Relaxed point defects in SmPt4Al6 (P-6m2)

Each is one defect in a periodic cell, named by the atoms that it adds and removes. Nearby atoms may have rearranged, and its site needn't be the most stable one. Unless it was free, the lattice is the bulk crystal's, which may come from another functional.

One Sm vacancy (Al36Pt24Sm5), relaxed in r2SCAN:
65
Lattice="3.6306 -6.2883 8.0533 -7.2611 0 8.0533 -3.6306 -6.2883 -8.0533" pbc="T T T"
Sm -3.631 -6.288 -4.032
Pt -3.658 -8.798 -2.012
Al -1.448 -7.588 -2.011
Al -5.847 -7.529 -2.011
Pt -1.443 -5.057 -2.012
Pt -5.791 -5.01 -2.012
Al -3.597 -3.748 -2.011
Al -2.208 -9.648 -0.004
Pt 0 -8.424 0
Sm -3.631 -6.288 0.001
Al 0 -5.9 0
Al -7.251 -5.841 -0.004
Al -1.432 -3.376 -0.004
Al -5.782 -3.338 0
Pt -3.596 -2.076 0
Al 0.008 -10.208 1.891
Al -8.845 -7.48 1.891
Al -2.055 -1.177 1.891
Pt -2.229 -11.279 2.049
Pt -3.649 -8.79 2.012
Al -1.436 -7.585 2.013
Al -5.85 -7.54 2.013
Pt -1.455 -5.053 2.012
Pt -8.653 -5.007 2.049
Pt -5.788 -5.022 2.012
Al -3.605 -3.74 2.013
Pt -0.009 -2.58 2.049
Al -3.631 -12.156 4.027
Al -5.09 -9.626 4.021
Al -2.171 -9.626 4.032
Pt -7.276 -8.393 4.027
Pt 0.014 -8.393 4.027
Sm -3.631 -6.288 4.027
Al -7.25 -5.884 4.032
Al -0.011 -5.884 4.021
Al -8.712 -3.355 4.027
Al -5.791 -3.356 4.021
Al -1.47 -3.356 4.032
Al 1.451 -3.355 4.027
Pt -3.631 -2.079 4.027
Pt -5.032 -11.279 6.004
Pt -3.612 -8.79 6.041
Al -5.825 -7.585 6.041
Al -1.411 -7.54 6.041
Pt -5.806 -5.053 6.041
Pt -1.473 -5.022 6.041
Pt 1.392 -5.007 6.004
Al -3.656 -3.74 6.041
Pt -7.252 -2.58 6.004
Al -7.269 -10.208 6.162
Al 1.583 -7.48 6.162
Al -5.206 -1.177 6.162
Al -5.053 -9.648 8.057
Sm -3.631 -6.288 8.052
Al -0.01 -5.841 8.057
Al -5.829 -3.376 8.057
Al -1.479 -3.338 8.053
Pt -3.665 -2.076 8.053
Pt -3.603 -8.798 10.065
Al -5.814 -7.588 10.064
Al -1.414 -7.529 10.064
Pt -5.818 -5.057 10.065
Pt -1.471 -5.01 10.065
Al -3.664 -3.748 10.064
Sm -3.631 -6.288 12.086

One Pt vacancy (Al36Pt23Sm6), relaxed in r2SCAN:
65
Lattice="3.6306 -6.2883 8.0533 -7.2611 0 8.0533 -3.6306 -6.2883 -8.0533" pbc="T T T"
Sm -3.606 -6.286 -4.029
Pt -3.632 -8.806 -2.006
Al -5.813 -7.547 -2.029
Al -1.446 -7.546 -2.002
Pt -5.82 -5.032 -1.973
Pt -1.467 -5.022 -1.969
Al -3.644 -3.776 -2.012
Al -2.17 -9.639 -0.007
Pt -7.235 -8.364 0.004
Sm -3.638 -6.299 -0.03
Al -7.312 -5.855 -0.018
Al -1.445 -3.341 0.016
Pt -3.658 -2.124 0.005
Pt -2.174 -11.322 2.001
Al 0.015 -10.06 2.012
Pt -3.616 -8.81 2.014
Al -5.81 -7.57 2.015
Al -1.443 -7.551 2.013
Al -8.692 -7.546 2.009
Pt -8.666 -5.046 2.009
Pt -1.439 -5.04 2.013
Al -3.611 -3.76 2.012
Pt 0.017 -2.525 2.008
Al -2.164 -1.263 2.01
Al -3.603 -12.177 4.034
Al -5.09 -9.655 4.011
Al -2.171 -9.668 4.034
Pt 0.011 -8.4 4.024
Pt -7.251 -8.347 4.022
Al 0.001 -5.878 4.033
Al -7.316 -5.839 4.045
Al -8.696 -3.364 4.026
Al -5.847 -3.316 4.045
Al -1.427 -3.348 4.025
Al 1.469 -3.345 4.034
Pt -3.635 -2.129 4.022
Sm -3.625 -6.277 4.057
Pt -5.093 -11.312 6.005
Al -7.268 -10.049 6.025
Pt -3.645 -8.795 5.996
Al -1.449 -7.552 6.029
Al -5.813 -7.533 6.039
Pt -5.813 -5.02 6
Pt -1.45 -5.028 6.033
Pt 1.443 -5.025 6.04
Al -5.077 -1.261 6.04
Al 1.438 -7.546 6.055
Al -3.632 -3.769 6.055
Pt -7.273 -2.51 6.075
Sm -7.236 -12.563 8.047
Al -2.232 -9.609 8.035
Al -7.235 -5.862 8.046
Al 0.001 -5.889 8.046
Al -5.778 -3.368 8.046
Al -5.065 -9.652 8.054
Pt -7.242 -8.387 8.056
Sm -3.62 -6.31 8.055
Al -1.444 -3.378 8.055
Pt -3.593 -8.837 10.071
Al -5.802 -7.559 10.068
Al -1.442 -7.564 10.071
Pt -5.804 -5.033 10.078
Pt -1.436 -5.04 10.071
Al -3.618 -3.783 10.07
Sm -3.629 -6.317 12.086

One Al vacancy (Al35Pt24Sm6), relaxed in r2SCAN:
65
Lattice="3.6306 -6.2883 8.0533 -7.2611 0 8.0533 -3.6306 -6.2883 -8.0533" pbc="T T T"
Sm -3.639 -6.277 -4.026
Pt -3.632 -8.813 -2.017
Al -5.803 -7.541 -1.994
Al -1.452 -7.546 -2.017
Pt -5.819 -5.027 -1.991
Pt -1.453 -5.021 -2.027
Al -3.642 -3.786 -1.982
Sm 0 -12.556 0.015
Al -5.068 -9.646 0.016
Al -2.169 -9.633 0.005
Al -7.26 -5.878 0.007
Al -5.802 -3.357 0.008
Al -1.44 -3.365 0.017
Pt -3.616 -2.09 0.005
Sm -3.562 -6.337 0.078
Pt -2.192 -11.271 2.023
Al -0.033 -9.978 2.019
Pt -3.644 -8.79 2.016
Al -8.694 -7.534 2.011
Al -5.81 -7.548 2.014
Pt -8.722 -5.024 2.015
Pt -5.823 -5.022 2.013
Pt -1.47 -5.026 2.01
Al -3.629 -3.771 2.013
Pt 0.021 -2.48 2.011
Al -2.182 -1.225 2.016
Sm -3.554 -6.323 3.949
Al -3.624 -12.143 4.037
Al -5.067 -9.647 4.01
Al -2.172 -9.635 4.04
Pt -7.259 -8.4 4.021
Al -7.255 -5.873 4.019
Al -0.003 -5.882 4.021
Al -8.708 -3.355 4.015
Al -5.801 -3.351 4.02
Al -1.441 -3.365 4.011
Al 1.446 -3.372 4.019
Pt -3.613 -2.088 4.023
Pt 0.019 -8.396 4.064
Pt -5.084 -11.307 6.048
Al -7.274 -10.067 6.027
Al -5.804 -7.529 6.009
Al -1.452 -7.546 6.044
Pt -5.818 -5.023 6.017
Pt -1.444 -5.025 6.043
Pt 1.44 -5.023 6.04
Al -3.632 -3.78 6.021
Pt -7.272 -2.52 6.032
Al -5.083 -1.258 6.04
Pt -3.639 -8.808 6.054
Al 1.451 -7.532 6.053
Pt -7.241 -8.395 8.016
Al -7.264 -5.878 8.04
Al -5.817 -3.367 8.043
Al -5.079 -9.646 8.065
Sm -3.645 -6.287 8.052
Al 0.012 -5.855 8.061
Pt -3.629 -2.116 8.056
Pt -3.64 -8.799 10.065
Al -5.898 -7.559 10.061
Al -1.453 -7.569 10.069
Pt -1.473 -5.066 10.069
Pt -5.857 -5.042 10.057
Al -3.66 -3.786 10.064
Sm -3.649 -6.299 12.065

One interstitial H atom (Al18HPt12Sm3), relaxed in r2SCAN with the lattice free:
34
Lattice="3.6314 6.3034 -4.0277 7.2763 -0.0078 -8.0554 -3.6448 6.3112 -8.0553" pbc="T T T"
Al 5.809 9.249 -16.116
Pt 3.631 10.501 -16.104
H 4.685 6.442 -14.088
Pt 8.711 7.548 -14.09
Pt 5.842 7.587 -14.085
Al 3.606 8.851 -14.086
Al 2.169 11.344 -14.091
Pt 7.271 4.191 -12.073
Al -0.007 6.714 -12.072
Al 7.3 6.704 -12.054
Al 1.436 9.232 -12.075
Pt 3.613 10.498 -12.068
Sm 3.586 6.266 -12.001
Al 7.273 2.509 -10.065
Pt 3.62 3.741 -10.053
Al 5.81 5.018 -10.056
Al 8.736 5.031 -10.06
Pt 5.827 7.542 -10.062
Pt -1.463 7.559 -10.056
Pt 1.445 7.555 -10.058
Al 3.65 8.792 -10.052
Pt -0.014 10.057 -10.059
Al 1.438 5.027 -10.045
Al 0.014 6.711 -8.063
Al 2.169 2.94 -8.027
Al 5.098 2.93 -8.043
Sm 3.632 6.285 -8.043
Al 1.449 9.237 -8.044
Pt 5.095 1.254 -6.028
Pt 3.631 3.759 -6.035
Al -1.426 4.932 -6.028
Al 1.444 5.026 -6.043
Sm 3.584 6.275 -4.091
Al 2.174 2.928 -4.019

One interstitial N atom (Al36NPt24Sm6), relaxed in r2SCAN with the lattice free:
67
Lattice="3.6364 -6.2983 -8.1018 -7.2568 0.0147 -8.1061 3.6157 6.2919 -8.1061" pbc="T T T"
Sm -0.02 -0.002 -20.253
Pt 2.161 1.271 -18.293
Pt -0.006 -2.526 -18.232
Al -2.197 -1.268 -18.225
Al 2.169 -1.25 -18.245
Pt -2.213 1.253 -18.209
Al -0.026 2.529 -18.243
Al 3.617 0.42 -16.266
Al -1.439 -3.367 -16.208
Pt -3.617 -2.121 -16.185
Sm -0.012 -0.006 -16.207
Al -3.63 0.401 -16.155
Al -2.202 2.944 -16.204
Sm -3.641 6.304 -16.209
Pt 2.144 1.246 -14.397
Pt -1.448 -5.025 -14.169
Al -3.632 -3.775 -14.166
Pt 0.001 -2.526 -14.191
Al -2.173 -1.257 -14.151
Al 2.191 -1.305 -14.218
Al 5.069 -1.273 -14.173
Pt 5.049 1.241 -14.2
Pt -2.194 1.264 -14.182
Al -0.045 2.561 -14.236
Pt -3.645 3.768 -14.166
Al -1.475 5.049 -14.176
Al 0.015 -5.893 -12.17
Al 1.441 -3.368 -12.157
Al -1.441 -3.32 -12.169
Pt -3.647 -2.103 -12.154
Pt 3.601 -2.105 -12.151
Sm 0.09 0.054 -12.154
Al 3.76 0.381 -12.151
N 2.087 1.207 -12.154
Al -2.198 2.936 -12.152
Al 5.061 2.924 -12.154
Al 2.208 3.069 -12.157
Pt -0.024 4.175 -12.157
Al -3.597 0.416 -12.139
Al -5.098 2.963 -12.138
Al -2.177 -1.25 -10.157
Pt 1.439 -5.038 -10.142
Al 3.633 -3.798 -10.132
Pt -0.005 -2.529 -10.126
Al -5.087 -1.255 -10.142
Al 2.193 -1.316 -10.072
Pt -5.078 1.262 -10.139
Pt -2.189 1.267 -10.118
Al -0.036 2.553 -10.09
Pt 3.597 3.755 -10.108
Al 1.43 5.03 -10.135
Pt 2.149 1.238 -9.911
Al -1.47 -3.34 -8.153
Al 1.446 -3.375 -8.104
Pt -3.647 -2.068 -8.123
Sm -0.013 -0.004 -8.101
Al -3.638 0.441 -8.1
Al -2.187 2.938 -8.103
Pt -0.003 4.2 -8.103
Al 2.17 2.926 -8.042
Pt -0.023 -2.539 -6.099
Al -2.198 -1.265 -6.083
Al 2.175 -1.283 -6.065
Pt -2.193 1.261 -6.076
Al -0.001 2.507 -6.063
Pt 2.179 1.24 -6.015
Sm -0.014 -0.013 -4.055

One interstitial Li atom (Al36LiPt24Sm6), relaxed in r2SCAN with the lattice free:
67
Lattice="3.6275 -6.2829 -8.1283 -7.255 0 -8.1283 3.6275 6.283 -8.1283" pbc="T T T"
Sm 0.003 -0.006 -23.999
Sm 0.003 -0.006 -20.273
Pt -0.004 -2.53 -18.308
Al -2.181 -1.263 -18.297
Al 2.184 -1.269 -18.297
Pt 2.193 1.249 -18.308
Pt -2.179 1.262 -18.308
Al 0.007 2.514 -18.297
Al -1.434 -3.378 -16.257
Pt -3.595 -2.104 -16.264
Pt 3.619 -2.074 -16.264
Sm 0.003 -0.006 -16.277
Al -3.608 0.419 -16.277
Al 3.642 0.435 -16.257
Al -2.198 2.924 -16.257
Al 2.177 2.908 -16.277
Pt -0.014 4.159 -16.264
Pt -1.438 -5.04 -14.199
Al -3.608 -3.727 -14.176
Pt 0.003 -2.54 -14.23
Al 5.031 -1.274 -14.176
Al -2.15 -1.249 -14.23
Al 2.156 -1.249 -14.23
Pt -2.191 1.26 -14.23
Pt 2.197 1.26 -14.23
Pt 5.083 1.262 -14.199
Al 0.003 2.48 -14.23
Pt -3.635 3.758 -14.199
Al -1.413 4.982 -14.176
Al 0.03 -5.884 -12.197
Al 1.44 -3.378 -12.203
Al -1.434 -3.346 -12.184
Pt -3.613 -2.074 -12.197
Pt 3.601 -2.104 -12.197
Sm 0.003 -0.006 -12.183
Al -3.636 0.435 -12.203
Al 3.614 0.419 -12.184
Al -5.101 2.909 -12.197
Al -2.171 2.908 -12.184
Al 2.205 2.924 -12.203
Al 5.08 2.956 -12.197
Pt 0.021 4.159 -12.197
Pt 1.459 -5.035 -10.166
Al 3.631 -3.758 -10.166
Pt 0.011 -2.53 -10.153
Al -5.06 -1.272 -10.166
Al -2.177 -1.269 -10.164
Al 2.187 -1.263 -10.164
Pt -5.08 1.248 -10.166
Pt -2.186 1.249 -10.153
Pt 2.185 1.262 -10.153
Al 0 2.514 -10.164
Pt 3.631 3.769 -10.166
Al 1.438 5.011 -10.166
Sm 0.003 -0.006 -8.188
Al 1.48 -3.374 -8.136
Al -3.652 0.399 -8.136
Al -2.187 2.937 -8.148
Al 2.181 2.956 -8.136
Al -2.208 -1.302 -6.157
Al 2.23 -1.274 -6.157
Al -0.013 2.556 -6.157
Pt 0.014 -2.525 -6.133
Pt -2.183 1.243 -6.133
Pt 2.179 1.262 -6.133
Sm 0.003 -0.006 -4.461
Li 0.003 -0.006 -2.038

One interstitial C atom (Al36CPt24Sm6), relaxed in r2SCAN with the lattice free:
67
Lattice="3.6462 -6.3154 -8.062 -7.2747 0.0172 -8.0675 3.6224 6.3087 -8.0675" pbc="T T T"
Sm -0.002 0.007 -20.17
Pt -0.006 -2.54 -18.166
Al -2.178 -1.277 -18.166
Al 2.159 -1.236 -18.16
Pt -2.19 1.261 -18.18
Pt 2.174 1.285 -18.16
Al -0.011 2.536 -18.145
Al -1.418 -3.375 -16.127
Al 1.45 -3.356 -16.141
Pt -3.612 -2.17 -16.139
Pt 3.582 -2.047 -16.133
Sm 0.009 -0.007 -16.134
Al -3.375 0.312 -16.14
Al 3.635 0.455 -16.145
Al -2.179 2.961 -16.139
Pt -1.43 -5.056 -14.112
Al -3.621 -3.808 -14.112
Pt 0.006 -2.534 -14.113
Al -2.174 -1.28 -14.106
Al 5.072 -1.253 -14.106
Al 2.166 -1.231 -14.108
Pt -2.19 1.258 -14.099
Pt 2.168 1.291 -14.144
Pt 5.065 1.26 -14.106
Al -0.017 2.541 -14.13
Pt -3.657 3.801 -14.098
Al -1.462 5.051 -14.133
Al 0.016 -5.879 -12.098
Al -1.439 -3.36 -12.106
Al 1.457 -3.367 -12.102
Pt -3.627 -2.111 -12.102
Pt 3.636 -2.11 -12.102
Sm 0.004 0.015 -12.086
Al -3.655 0.413 -12.105
Al 3.588 0.421 -12.111
Al -5.117 2.917 -12.099
Al 2.152 2.939 -12.105
Al 5.084 2.934 -12.105
Al -2.193 2.955 -12.105
Pt -0.021 4.226 -12.109
Pt 1.454 -5.041 -10.092
Al 3.661 -3.822 -10.097
Pt 0.011 -2.522 -10.09
Al -5.084 -1.266 -10.08
Al -2.187 -1.263 -10.097
Al 2.211 -1.316 -10.084
Pt 2.136 1.249 -10.142
Pt -5.074 1.252 -10.066
Pt -2.191 1.269 -10.099
Al -0.05 2.584 -10.093
Pt 3.616 3.785 -10.111
Al 1.425 5.068 -10.104
Sm 3.643 -6.302 -8.071
Al 1.464 -3.379 -8.064
Al -1.448 -3.335 -8.079
Pt -3.624 -2.091 -8.071
Sm -0.074 -0.041 -8.071
Al -3.613 0.416 -8.063
C 2.139 1.236 -8.071
Al 2.204 3.232 -8.07
Pt -2.181 1.273 -6.053
Al -0.036 2.575 -6.058
Pt 0.002 -2.53 -6.044
Al -2.189 -1.261 -6.046
Al 2.211 -1.333 -6.049
Pt 2.148 1.228 -6
Sm 0.014 -0.002 -4.057

One interstitial F atom (Al36FPt24Sm6), relaxed in r2SCAN with the lattice free:
67
Lattice="3.6105 -6.3156 -8.0878 -7.297 -0.0247 -8.1032 3.6253 6.292 -8.0623" pbc="T T T"
Sm -0.008 -0.026 -20.215
Al 2.126 -1.329 -18.261
Pt 2.127 1.219 -18.255
Pt -0.067 -2.582 -18.249
Al -2.245 -1.306 -18.233
Pt -2.236 1.221 -18.203
Al -0.047 2.483 -18.197
Al 3.429 0.315 -16.274
Al -1.53 -3.4 -16.211
Sm -0.041 -0.063 -16.212
Al -2.23 2.902 -16.189
Pt -0.033 4.146 -16.185
F 5.169 -0.472 -15.709
Pt -1.464 -5.084 -14.187
Al -3.628 -3.795 -14.17
Pt -0.05 -2.567 -14.185
Al -2.227 -1.297 -14.194
Al 2.151 -1.327 -14.199
Pt -2.211 1.218 -14.193
Pt 2.226 1.188 -14.187
Al 0.009 2.447 -14.191
Pt -3.689 3.726 -14.189
Al -1.482 4.978 -14.161
Al 5.117 -1.263 -14.009
Pt 5.106 1.386 -13.893
Al -0.039 -5.943 -12.173
Al -1.484 -3.378 -12.171
Al 1.4 -3.398 -12.166
Pt -3.668 -2.115 -12.157
Sm -0.015 -0.064 -12.178
Al -3.664 0.393 -12.167
Al -5.131 2.886 -12.155
Al -2.222 2.895 -12.187
Al 2.162 2.884 -12.156
Pt -0.028 4.134 -12.183
Pt 3.582 -2.148 -12.142
Al 3.591 0.372 -12.101
Al 5.036 3.009 -12.044
Pt 1.392 -5.075 -10.158
Pt -2.224 1.214 -10.167
Al -0.025 2.438 -10.19
Al 1.4 4.987 -10.183
Al 3.577 -3.815 -10.121
Pt -0.035 -2.566 -10.138
Al -5.113 -1.307 -10.147
Al -2.203 -1.3 -10.136
Al 2.138 -1.297 -10.117
Pt -5.122 1.229 -10.141
Pt 2.169 1.221 -10.125
Pt 3.575 3.758 -10.056
Pt -0.221 3.985 -8.171
Al -1.473 -3.399 -8.124
Al 1.413 -3.423 -8.089
Pt 3.59 -2.12 -8.109
Sm -7.131 -0.007 -8.134
Sm -0.027 -0.026 -8.104
Al -3.657 0.362 -8.124
Al 3.618 0.396 -8.097
Al -2.342 2.82 -8.127
Al 2.089 2.846 -8.099
Pt -0.032 -2.517 -6.1
Al -2.209 -1.283 -6.109
Al 2.162 -1.28 -6.079
Pt -2.201 1.234 -6.075
Pt 2.188 1.239 -6.066
Al -0.003 2.492 -6.077
Sm -0.011 -0.021 -4.061
